Relaxed structures from a DFT study of interstitial H near the interface of amorphous HfO2 on amorphous In3GaZn2O8

They can include metastable forms and reference structures, such as a clean host or a free molecule. Learned potentials proposed many of the starting structures, and made any amorphous part.

A periodic cell (Ga10HHf40In30O160Zn20, charge +1), relaxed in r2SCAN:
261
Lattice="11 0 0 0 11 0 0 0 26.6804" pbc="T T T"
O 4.351 5.733 0.326
In 1.729 9.247 0.287
O 5.071 10.987 0.512
Ga 0.842 4.072 0.745
O 3.486 8.254 0.722
O 10.513 5.383 0.914
In 9.626 1.825 0.958
Zn 5.068 1.859 1.07
O 0.409 7.772 1.129
O 6.997 5.287 1.432
Zn 6.909 7.383 1.434
O 7.427 9.642 1.486
O 8.858 7.33 1.591
In 9.631 9.376 1.809
O 0.579 2.607 1.914
O 0.718 10.191 1.936
In 1.871 0.943 2.028
O 1.944 5.032 1.997
In 4.862 9.499 1.973
In 3.665 6.488 2.109
Zn 7.23 0.397 2.293
In 8.881 5.254 2.335
O 3.568 2.153 2.407
Ga 0.739 6.445 2.411
O 9.245 0.393 2.486
O 6.412 2.249 2.516
Zn 5.926 4.1 2.467
O 9.134 3.188 2.761
O 5.387 7.598 2.766
O 3.138 10.399 2.966
Zn 3.024 3.782 3.312
O 2.129 7.32 3.3
O 4.595 5.007 3.476
O 5.8 10.689 3.555
O 10.519 5.891 3.671
Zn 4.281 0.871 3.81
In 1.57 9.224 3.762
O 10.288 9.074 3.908
Zn 7.752 2.408 3.963
In 10.982 3.406 3.973
O 0.7 1.287 4.247
O 7.896 5.62 4.229
In 9.97 0.119 4.526
In 5.771 6.571 4.664
In 9.248 7.363 4.679
O 1.859 3.879 4.832
O 7.285 8.079 4.899
O 8.028 0.673 4.952
In 6.652 9.932 5.343
O 3.521 1.372 5.455
O 9.792 3.659 5.647
O 7.054 3.077 5.664
O 3.864 6.889 5.745
Ga 8.081 4.64 5.839
O 1.878 9.18 5.827
In 1.556 1.325 6.209
In 2.615 5.244 6.227
O 6.306 5.468 6.342
O 4.751 9.708 6.364
O 10.721 0.084 6.524
O 9.891 7.981 6.551
Ga 3.402 8.435 6.614
Zn 5.487 3.571 6.848
Ga 4.254 0.429 6.868
In 7.636 1.433 6.962
Zn 0.318 9.205 6.98
O 7.481 10.36 7.218
O 5.571 1.564 7.414
O 8.799 5.357 7.424
O 1.001 5.571 7.445
O 3.805 4.179 7.503
In 10.551 4.02 7.671
O 2.716 0.377 7.85
O 0.855 2.331 7.935
Ga 9.123 7.102 7.927
O 9.078 2.334 8.094
Zn 6.441 6.034 8.138
O 2.969 8.099 8.427
In 10.336 0.599 8.564
O 7.526 7.589 8.745
O 6.354 4.048 8.781
O 0.531 9.762 8.88
Zn 1.392 6.701 8.981
In 7.037 9.715 9.112
O 10.383 7.042 9.273
Zn 5.413 1.322 9.421
Zn 2.107 2.06 9.393
In 4.347 4.444 9.545
In 2.642 9.96 9.463
O 4.923 10.396 9.6
O 7.28 1.167 9.715
O 5.324 6.395 9.739
O 9.082 10.043 9.738
In 8.023 3.352 9.765
O 10.039 4.268 9.798
O 3.991 2.448 9.913
O 2.671 5.641 10.18
Ga 10.521 8.797 10.273
O 10.442 1.24 10.515
In 3.737 7.375 10.633
O 1.29 7.904 10.746
O 2.299 0.528 10.759
Ga 9.789 5.934 10.783
In 6.985 7.078 11.011
O 6.595 9.104 11.149
O 1.652 3.019 11.197
O 7.992 5.279 11.154
In 8.553 0.578 11.258
O 9.149 7.681 11.334
In 10.613 3.072 11.613
O 3.476 9.161 11.581
Ga 5.098 10.139 11.575
Zn 0.745 0.393 11.844
O 8.5 2.708 11.78
In 3.557 1.954 11.968
O 4.037 4.093 12.099
In 2.041 4.871 12.075
O 10.827 9.694 12.071
O 5.424 0.9 12.23
O 10.867 5.272 12.176
O 5.242 6.833 12.434
In 1.377 8.361 12.797
Zn 8.107 4.267 12.9
O 8.063 10.697 13.038
In 9.127 8.8 13.109
O 10.81 1.51 13.158
Ga 4.977 5.177 13.2
O 2.254 6.504 13.454
O 2.636 1.002 13.627
O 6.426 4.22 13.746
O 5.17 9.862 13.659
O 1.219 3.922 13.938
O 10.688 7.584 13.939
Zn 5.806 8.034 13.908
O 7.667 7.685 14.012
Hf 6.355 0.416 14.191
O 9.258 4.666 14.403
Hf 0.081 5.666 14.387
Zn 3.38 10.372 14.414
Zn 9.764 0.741 14.687
Hf 1.174 2.065 14.672
O 2.237 8.801 14.742
O 5.244 1.992 15.021
O 4.335 5.338 14.965
O 8.062 0.43 15.401
Hf 3.106 6.965 15.386
O 0.464 10.956 15.388
Zn 8.332 6.715 15.491
O 4.888 7.98 15.642
O 10.429 2.433 15.682
Hf 5.865 3.969 15.702
O 1.525 5.835 15.966
O 2.472 2.427 16.211
O 5.792 10.777 16.153
O 7.51 2.837 16.336
O 10.037 5.994 16.268
Hf 9.278 3.911 16.401
O 6.979 5.496 16.364
O 3.103 10.753 16.429
Hf 1.276 9.735 16.667
Hf 4.353 1.367 16.764
O 7.687 7.966 16.995
Hf 5.884 8.891 17.118
Hf 7.778 0.959 17.308
O 4.718 3.441 17.292
O 2.508 7.836 17.338
O 10.795 8.313 17.398
O 0.095 4.115 17.621
H 3.774 10.192 17.629
Hf 0.628 6.429 17.718
O 9.454 10.694 17.667
Hf 1.962 3.333 17.908
O 8.612 4.649 18.204
O 5.908 1.294 18.273
O 9.207 2.073 18.282
Hf 7.09 6.014 18.347
Hf 9.026 8.824 18.349
O 5.326 7.431 18.399
O 4.369 9.889 18.408
O 7.178 10.033 18.523
O 1.255 10.676 18.475
O 3.347 1.938 18.659
O 2.175 5.16 18.763
O 0.867 2.135 19.132
Hf 10.456 0.564 19.249
O 5.975 4.827 19.35
Hf 3.552 8.087 19.348
Hf 5.212 3.018 19.422
Hf 10.013 3.672 19.449
O 10.653 5.854 19.531
O 8.339 7.194 19.481
O 1.453 7.679 19.739
O 9.986 9.493 20.015
Hf 2.475 0.694 20.076
Hf 5.963 10.785 20.073
O 6.787 2.369 20.48
O 4.478 1.036 20.699
O 9.795 1.935 20.73
O 8.667 4.502 20.727
Hf 1.502 5.748 20.679
O 3.627 6.58 20.659
O 2.7 9.69 20.681
O 5.084 9.114 20.813
O 0.628 0.179 21.015
O 4.287 3.69 21.136
O 0.45 3.985 21.063
Hf 9.281 6.341 21.159
Hf 0.697 9.068 21.195
O 7.344 10.709 21.431
O 2.279 1.932 21.711
O 0.095 6.975 21.897
Hf 7.47 3.431 21.974
Hf 0.293 2.13 22.105
O 8.012 7.62 22.081
Hf 4.41 5.484 22.228
O 6.422 5.165 22.393
Hf 3.922 9.129 22.544
Hf 4.132 2.14 22.647
O 2.266 5.636 22.55
Hf 8.22 9.524 22.682
O 1.979 8.562 22.8
O 10.229 9.389 22.811
O 4.199 0.018 23.091
O 8.88 5.386 23.084
O 6.178 2.332 23.241
O 4.84 7.376 23.225
O 8.886 2.611 23.271
O 4.035 4.041 23.623
O 0.599 0.666 23.737
O 0.432 3.241 23.825
Hf 7.267 6.577 23.802
Hf 1.357 6.877 23.841
O 7.301 8.638 24.276
O 8.624 10.918 24.265
O 3.209 1.813 24.547
Hf 9.725 4.204 24.547
Hf 7.518 1.697 24.686
Hf 10.513 10.24 24.713
O 3.759 9.181 24.83
O 6.134 0.173 24.922
O 10.942 5.903 24.913
O 5.754 5.79 24.988
O 2.821 6.305 25.044
O 0.601 8.498 25.246
Hf 4.126 0.098 25.255
Hf 1.179 1.882 25.283
O 8.044 3.503 25.489
O 8.408 6.245 25.499
Hf 3.87 4.308 25.597
Hf 4.496 7.383 25.596
Hf 7.288 9.887 26.092
O 10.852 0.554 26.221
O 10.6 3.115 26.202
O 9.298 9.14 26.23
O 5.302 3.13 26.338
O 2.177 3.505 26.279
Zn 6.765 4.686 26.304
Hf 10.034 7.101 26.361
O 2.393 0.295 26.512
O 7.929 0.956 26.645
O 6.057 8.276 26.56

A periodic cell (Ga10HHf40In30O160Zn20, charge +1), relaxed in r2SCAN:
261
Lattice="11 0 0 0 11 0 0 0 26.6804" pbc="T T T"
O 4.346 5.734 0.33
In 1.728 9.251 0.28
O 5.071 0.009 0.527
O 3.482 8.257 0.723
Ga 0.839 4.082 0.751
O 10.505 5.387 0.909
In 9.627 1.833 0.961
Zn 5.061 1.878 1.095
O 0.412 7.776 1.129
O 7 5.297 1.43
Zn 6.906 7.387 1.433
O 7.419 9.651 1.481
O 8.855 7.337 1.578
In 9.613 9.385 1.799
O 0.577 2.613 1.916
O 0.697 10.206 1.911
In 1.867 0.952 2.014
O 1.94 5.048 1.991
In 4.859 9.504 1.969
In 3.657 6.499 2.113
Zn 7.217 0.413 2.283
In 8.881 5.26 2.338
O 3.563 2.158 2.421
Ga 0.734 6.452 2.416
O 9.23 0.402 2.481
O 6.422 2.27 2.513
Zn 5.93 4.117 2.474
O 9.136 3.195 2.76
O 5.384 7.605 2.759
O 3.124 10.405 2.94
Zn 3.023 3.794 3.304
O 2.118 7.335 3.301
O 4.594 5.017 3.474
O 5.783 10.705 3.543
O 10.504 5.911 3.668
In 1.535 9.242 3.717
Zn 4.248 0.86 3.825
O 10.26 9.08 3.892
Zn 7.748 2.431 3.97
In 10.983 3.391 3.98
O 0.686 1.274 4.246
O 7.881 5.62 4.234
In 9.94 0.122 4.512
In 5.762 6.582 4.662
In 9.232 7.37 4.673
O 1.847 3.925 4.8
O 8.002 0.69 4.946
O 7.276 8.094 4.878
In 6.635 9.943 5.325
O 3.488 1.351 5.472
O 9.776 3.655 5.636
O 7.034 3.097 5.673
O 3.834 6.91 5.682
O 1.847 9.284 5.771
Ga 8.07 4.652 5.852
In 1.53 1.2 6.214
In 2.597 5.269 6.208
O 4.738 9.71 6.338
O 6.3 5.507 6.36
O 10.665 0.051 6.508
Ga 3.354 8.463 6.536
O 9.884 7.947 6.553
Ga 4.241 0.416 6.883
Zn 5.475 3.592 6.853
In 7.613 1.435 6.956
Zn 0.308 9.177 6.968
O 7.458 10.36 7.206
O 5.549 1.574 7.403
O 8.802 5.322 7.444
O 3.799 4.226 7.493
O 0.997 5.548 7.456
In 10.564 3.992 7.651
O 2.717 0.322 7.888
O 0.84 2.275 7.915
Ga 9.128 7.062 7.935
O 9.064 2.337 8.079
Zn 6.352 6.069 8.162
O 2.852 8.091 8.283
In 10.303 0.584 8.541
O 6.314 4.085 8.79
O 7.52 7.564 8.751
O 0.488 9.766 8.853
Zn 1.45 6.729 8.957
In 7.009 9.686 9.091
Zn 2.132 1.941 9.329
O 10.399 7.032 9.279
Zn 5.395 1.313 9.403
In 4.295 4.462 9.539
In 2.624 9.816 9.498
O 4.952 10.378 9.597
O 7.263 1.196 9.686
In 7.997 3.366 9.731
O 9.04 10.03 9.723
O 10.032 4.262 9.785
O 5.265 6.431 9.81
O 3.972 2.444 9.881
O 2.632 5.649 10.225
Ga 10.499 8.806 10.242
O 10.418 1.207 10.494
O 2.306 0.462 10.734
O 1.32 8.017 10.706
Ga 9.79 5.921 10.775
In 6.999 7.076 10.987
In 3.745 7.219 11.042
In 8.512 0.567 11.226
O 1.644 2.968 11.195
O 7.991 5.268 11.161
O 6.64 9.109 11.185
O 9.154 7.669 11.329
In 10.589 3.048 11.534
O 3.526 9.157 11.601
Ga 5.129 10.137 11.561
O 8.479 2.695 11.741
Zn 0.745 0.405 11.821
In 3.548 1.92 11.923
O 4.051 4.073 12.072
In 2.027 4.794 12.098
O 10.788 9.715 12.064
O 5.423 0.895 12.24
O 10.865 5.252 12.179
O 5.371 6.762 12.527
In 1.339 8.388 12.767
Zn 8.039 4.206 12.878
O 10.811 1.559 13.116
In 9.117 8.814 13.086
O 8.096 10.745 13.056
Ga 5.018 5.078 13.222
O 2.569 6.6 13.187
O 2.59 1.025 13.579
O 5.173 9.863 13.677
O 6.399 4.057 13.808
O 10.701 7.531 13.868
O 1.24 3.99 14.003
Zn 5.846 8.064 13.955
O 7.699 7.731 14.055
Hf 6.331 0.421 14.222
Zn 3.332 10.387 14.343
O 9.167 4.655 14.386
Hf 10.966 5.622 14.357
Zn 9.696 0.766 14.56
Hf 1.147 2.063 14.671
O 2.216 8.788 14.659
O 4.306 5.267 14.954
O 5.166 1.908 15.118
Hf 3.156 6.964 15.206
O 0.418 0.008 15.321
O 8.055 0.426 15.41
Zn 8.228 6.67 15.506
O 10.362 2.447 15.613
O 4.899 7.954 15.672
Hf 5.775 3.872 15.779
O 1.508 6.064 15.876
O 2.407 2.331 16.243
O 9.968 5.938 16.239
O 5.817 10.727 16.17
O 3.045 10.68 16.321
O 7.451 2.791 16.389
Hf 9.202 3.86 16.394
O 6.938 5.425 16.383
Hf 1.17 9.837 16.674
Hf 4.318 1.148 16.868
O 7.7 7.921 17.033
H 3.312 8.888 16.977
Hf 5.893 8.907 17.192
Hf 7.816 0.904 17.326
O 4.588 3.399 17.348
O 2.748 8.155 17.298
O 10.854 8.24 17.389
O 0.125 4.09 17.556
O 9.578 10.658 17.624
Hf 0.48 6.258 17.655
Hf 2.052 3.299 17.919
O 8.658 4.648 18.204
O 5.956 1.27 18.308
O 9.233 2.051 18.27
Hf 9.078 8.802 18.344
Hf 7.104 6.011 18.355
O 5.38 7.406 18.458
O 4.573 9.916 18.514
O 7.292 10.042 18.502
O 1.267 10.718 18.481
O 3.362 1.852 18.687
O 2.141 5.213 18.656
O 0.888 2.165 19.141
Hf 10.484 0.564 19.263
O 6 4.788 19.316
Hf 10.056 3.662 19.446
Hf 5.246 2.985 19.45
O 10.675 5.872 19.527
O 8.375 7.187 19.492
Hf 3.699 8.185 19.471
O 1.567 7.745 19.773
O 10.035 9.488 20.001
Hf 5.931 10.737 20.03
Hf 2.501 0.692 20.132
O 6.835 2.406 20.505
Hf 1.558 5.802 20.635
O 3.677 6.528 20.629
O 4.529 1.037 20.738
O 9.824 1.96 20.729
O 8.709 4.502 20.72
O 2.744 9.743 20.761
O 5.097 9.054 20.923
O 0.638 0.194 21.027
O 0.496 4.011 21.04
O 4.304 3.686 21.139
Hf 9.305 6.34 21.173
Hf 0.729 9.077 21.209
O 7.366 10.645 21.37
O 2.305 1.943 21.739
O 0.125 6.99 21.871
Hf 7.508 3.462 21.993
Hf 0.318 2.166 22.11
O 8.037 7.612 22.094
Hf 4.421 5.492 22.234
O 6.434 5.188 22.386
O 2.281 5.658 22.526
Hf 3.924 9.153 22.639
Hf 4.165 2.156 22.671
Hf 8.227 9.524 22.673
O 1.987 8.571 22.835
O 10.24 9.392 22.805
O 4.205 0.052 23.134
O 8.882 5.369 23.08
O 6.204 2.354 23.255
O 8.918 2.614 23.283
O 4.823 7.37 23.271
O 4.043 4.052 23.627
O 0.612 0.682 23.736
O 0.452 3.266 23.829
Hf 7.272 6.584 23.812
Hf 1.364 6.869 23.837
O 7.288 8.644 24.269
O 8.63 10.92 24.253
O 3.228 1.849 24.579
Hf 9.733 4.212 24.561
Hf 7.538 1.699 24.69
Hf 10.521 10.249 24.703
O 6.145 0.186 24.931
O 10.946 5.911 24.91
O 3.774 9.204 24.862
O 5.766 5.786 25
O 2.818 6.3 25.047
O 0.602 8.504 25.245
Hf 4.137 0.13 25.286
Hf 1.183 1.892 25.288
O 8.051 3.507 25.497
O 8.421 6.248 25.49
Hf 3.868 4.301 25.604
Hf 4.499 7.374 25.605
Hf 7.292 9.887 26.085
O 10.851 0.562 26.213
O 10.605 3.117 26.203
O 9.298 9.147 26.22
O 2.174 3.511 26.294
Zn 6.762 4.675 26.312
O 5.302 3.134 26.351
Hf 10.04 7.112 26.361
O 2.389 0.309 26.517
O 7.94 0.957 26.644
O 6.056 8.281 26.558

A periodic cell (Ga10HHf40In30O160Zn20, net moment 1 μB), relaxed in r2SCAN:
261
Lattice="11 0 0 0 11 0 0 0 26.6804" pbc="T T T"
O 4.334 5.715 0.315
In 1.724 9.247 0.283
O 5.064 10.972 0.497
Ga 0.833 4.066 0.737
O 3.481 8.242 0.711
O 10.494 5.367 0.883
In 9.616 1.817 0.952
Zn 5.055 1.846 1.067
O 0.414 7.751 1.11
O 6.982 5.28 1.424
Zn 6.903 7.381 1.424
O 7.417 9.632 1.47
O 8.855 7.321 1.56
In 9.625 9.364 1.803
O 0.556 2.601 1.893
O 0.71 10.176 1.922
O 1.932 5.02 1.995
In 4.847 9.492 1.974
In 1.838 0.94 2.08
In 3.663 6.473 2.105
Zn 7.23 0.375 2.316
In 8.872 5.249 2.32
O 3.553 2.147 2.398
Ga 0.739 6.441 2.408
O 9.24 0.38 2.475
O 6.394 2.229 2.512
Zn 5.928 4.087 2.479
O 9.115 3.181 2.742
O 5.384 7.588 2.751
O 3.132 10.391 2.968
Zn 3.017 3.77 3.323
O 2.13 7.311 3.297
O 4.586 4.996 3.474
O 5.795 10.669 3.554
O 10.515 5.869 3.656
Zn 4.292 0.873 3.796
In 1.568 9.213 3.777
O 10.285 9.055 3.897
Zn 7.748 2.401 3.954
In 10.963 3.414 3.963
O 0.705 1.283 4.217
O 7.886 5.61 4.217
In 9.975 0.105 4.521
In 5.766 6.564 4.66
In 9.246 7.352 4.685
O 8.027 0.666 4.94
O 1.849 3.843 4.852
O 7.28 8.065 4.906
In 6.654 9.921 5.349
O 3.531 1.378 5.441
O 9.779 3.659 5.647
O 7.042 3.072 5.653
Ga 8.071 4.636 5.833
O 3.87 6.878 5.751
O 1.886 9.157 5.843
In 1.56 1.38 6.189
In 2.608 5.239 6.223
O 6.299 5.458 6.342
O 4.755 9.704 6.383
O 10.741 0.099 6.517
O 9.888 7.992 6.555
Ga 3.413 8.423 6.624
Zn 5.478 3.566 6.838
Ga 4.252 0.432 6.853
In 7.637 1.433 6.945
Zn 0.32 9.215 6.976
O 7.493 10.361 7.221
O 5.571 1.56 7.417
O 8.789 5.361 7.424
O 0.992 5.575 7.441
O 3.792 4.162 7.501
In 10.54 4.024 7.668
O 2.72 0.409 7.849
O 0.85 2.343 7.941
Ga 9.117 7.107 7.924
O 9.068 2.335 8.099
Zn 6.443 6.032 8.134
O 2.979 8.098 8.448
In 10.34 0.604 8.553
O 6.349 4.049 8.782
O 7.52 7.59 8.751
O 0.537 9.764 8.885
Zn 1.38 6.692 8.978
In 7.038 9.719 9.111
O 10.373 7.04 9.276
Zn 5.405 1.318 9.411
Zn 2.117 2.065 9.384
In 2.646 9.982 9.443
In 4.344 4.445 9.533
O 4.911 10.391 9.614
O 7.269 1.158 9.726
O 5.318 6.397 9.739
O 9.085 10.037 9.742
In 8.015 3.346 9.764
O 10.036 4.267 9.803
O 3.995 2.45 9.926
O 2.669 5.634 10.178
Ga 10.52 8.793 10.268
O 10.44 1.235 10.512
In 3.719 7.393 10.595
O 1.282 7.885 10.748
O 2.305 0.528 10.767
Ga 9.784 5.93 10.785
In 6.977 7.079 11.003
O 1.652 3.012 11.205
O 7.986 5.278 11.159
O 6.605 9.112 11.158
In 8.55 0.57 11.254
O 9.144 7.675 11.342
In 10.611 3.066 11.603
O 3.47 9.153 11.613
Ga 5.097 10.132 11.576
Zn 0.738 0.383 11.827
O 8.501 2.702 11.782
In 3.555 1.95 11.974
O 4.027 4.085 12.123
In 2.042 4.868 12.069
O 10.825 9.686 12.073
O 5.418 0.893 12.249
O 10.868 5.269 12.181
O 5.254 6.831 12.444
In 1.37 8.347 12.79
Zn 8.11 4.265 12.896
In 9.123 8.799 13.107
O 8.079 10.711 13.053
O 10.817 1.5 13.155
Ga 4.979 5.177 13.2
O 2.241 6.492 13.465
O 2.647 0.989 13.648
O 6.426 4.208 13.739
O 5.182 9.849 13.661
O 1.224 3.908 13.947
Zn 5.807 8.019 13.925
O 10.683 7.578 13.951
O 7.673 7.706 14.046
Hf 6.351 0.412 14.195
Zn 3.366 10.324 14.328
O 9.267 4.649 14.399
Hf 0.086 5.654 14.381
Zn 9.748 0.729 14.663
Hf 1.167 2.051 14.673
O 2.216 8.799 14.741
O 5.249 1.994 15.031
O 4.348 5.344 14.974
O 8.058 0.404 15.416
Hf 3.097 6.963 15.385
O 0.461 10.943 15.382
Zn 8.352 6.731 15.507
O 4.863 7.996 15.65
O 10.42 2.413 15.681
Hf 5.877 3.968 15.692
O 1.533 5.81 15.966
O 5.756 10.782 16.143
O 2.476 2.366 16.224
O 7.518 2.824 16.332
O 7.009 5.479 16.349
O 10.045 5.979 16.265
Hf 9.279 3.905 16.396
O 3.091 10.7 16.435
Hf 1.168 9.682 16.679
Hf 4.393 1.379 16.794
O 7.671 7.943 17.021
Hf 5.854 8.904 17.142
H 3.595 10.182 17.137
Hf 7.804 0.953 17.317
O 4.729 3.426 17.281
O 2.469 7.851 17.31
O 10.757 8.283 17.384
O 0.102 4.098 17.617
Hf 0.631 6.404 17.714
O 9.498 10.68 17.65
Hf 1.973 3.317 17.905
O 8.619 4.64 18.201
O 5.938 1.302 18.277
O 9.22 2.061 18.288
Hf 7.097 6.018 18.331
O 5.318 7.395 18.384
Hf 9.002 8.824 18.358
O 4.447 9.869 18.426
O 7.212 10.044 18.487
O 1.255 10.648 18.459
O 3.371 1.94 18.666
O 2.177 5.154 18.744
O 0.89 2.112 19.119
Hf 10.468 0.554 19.252
O 5.964 4.842 19.323
Hf 3.58 8.121 19.34
Hf 5.244 3.025 19.44
Hf 10.021 3.667 19.45
O 10.66 5.851 19.522
O 8.339 7.19 19.488
O 1.459 7.69 19.728
O 9.989 9.491 20.009
Hf 5.893 10.694 20.017
Hf 2.494 0.682 20.064
O 6.82 2.446 20.493
O 3.618 6.573 20.644
O 4.509 1.02 20.693
O 9.82 1.931 20.728
O 8.683 4.503 20.719
Hf 1.515 5.758 20.666
O 2.711 9.695 20.685
O 5.072 9.037 20.846
O 0.643 0.171 21.003
O 0.474 3.978 21.041
O 4.285 3.685 21.128
Hf 9.286 6.338 21.161
Hf 0.702 9.065 21.188
O 7.316 10.65 21.358
O 2.298 1.917 21.695
O 0.098 6.969 21.887
Hf 7.487 3.473 22.006
Hf 0.317 2.127 22.101
O 8.024 7.614 22.084
Hf 4.398 5.489 22.215
O 6.409 5.19 22.38
O 2.261 5.633 22.54
Hf 4.148 2.136 22.644
Hf 3.911 9.118 22.567
Hf 8.21 9.53 22.656
O 1.97 8.558 22.797
O 10.224 9.389 22.787
O 4.193 0.015 23.087
O 8.854 5.356 23.072
O 6.184 2.34 23.236
O 4.823 7.361 23.238
O 8.899 2.603 23.275
O 4.034 4.039 23.608
O 0.604 0.66 23.726
O 0.444 3.238 23.812
Hf 7.253 6.586 23.805
Hf 1.35 6.87 23.838
O 7.279 8.65 24.248
O 8.62 10.919 24.232
O 3.217 1.82 24.54
Hf 9.731 4.188 24.544
Hf 7.519 1.691 24.683
Hf 10.505 10.232 24.697
O 3.758 9.175 24.825
O 6.13 0.174 24.908
O 10.93 5.896 24.89
O 5.749 5.776 24.986
O 2.808 6.292 25.035
O 0.593 8.491 25.232
Hf 4.12 0.095 25.251
Hf 1.18 1.863 25.286
O 8.037 3.505 25.479
O 8.401 6.258 25.478
Hf 3.864 4.288 25.585
Hf 4.486 7.368 25.598
Hf 7.277 9.881 26.081
O 10.84 0.538 26.204
O 10.595 3.094 26.18
O 9.285 9.134 26.203
O 5.295 3.109 26.322
O 2.165 3.501 26.267
Zn 6.75 4.668 26.304
Hf 10.028 7.099 26.349
O 2.383 0.291 26.484
O 6.059 8.257 26.532
O 7.93 0.946 26.623
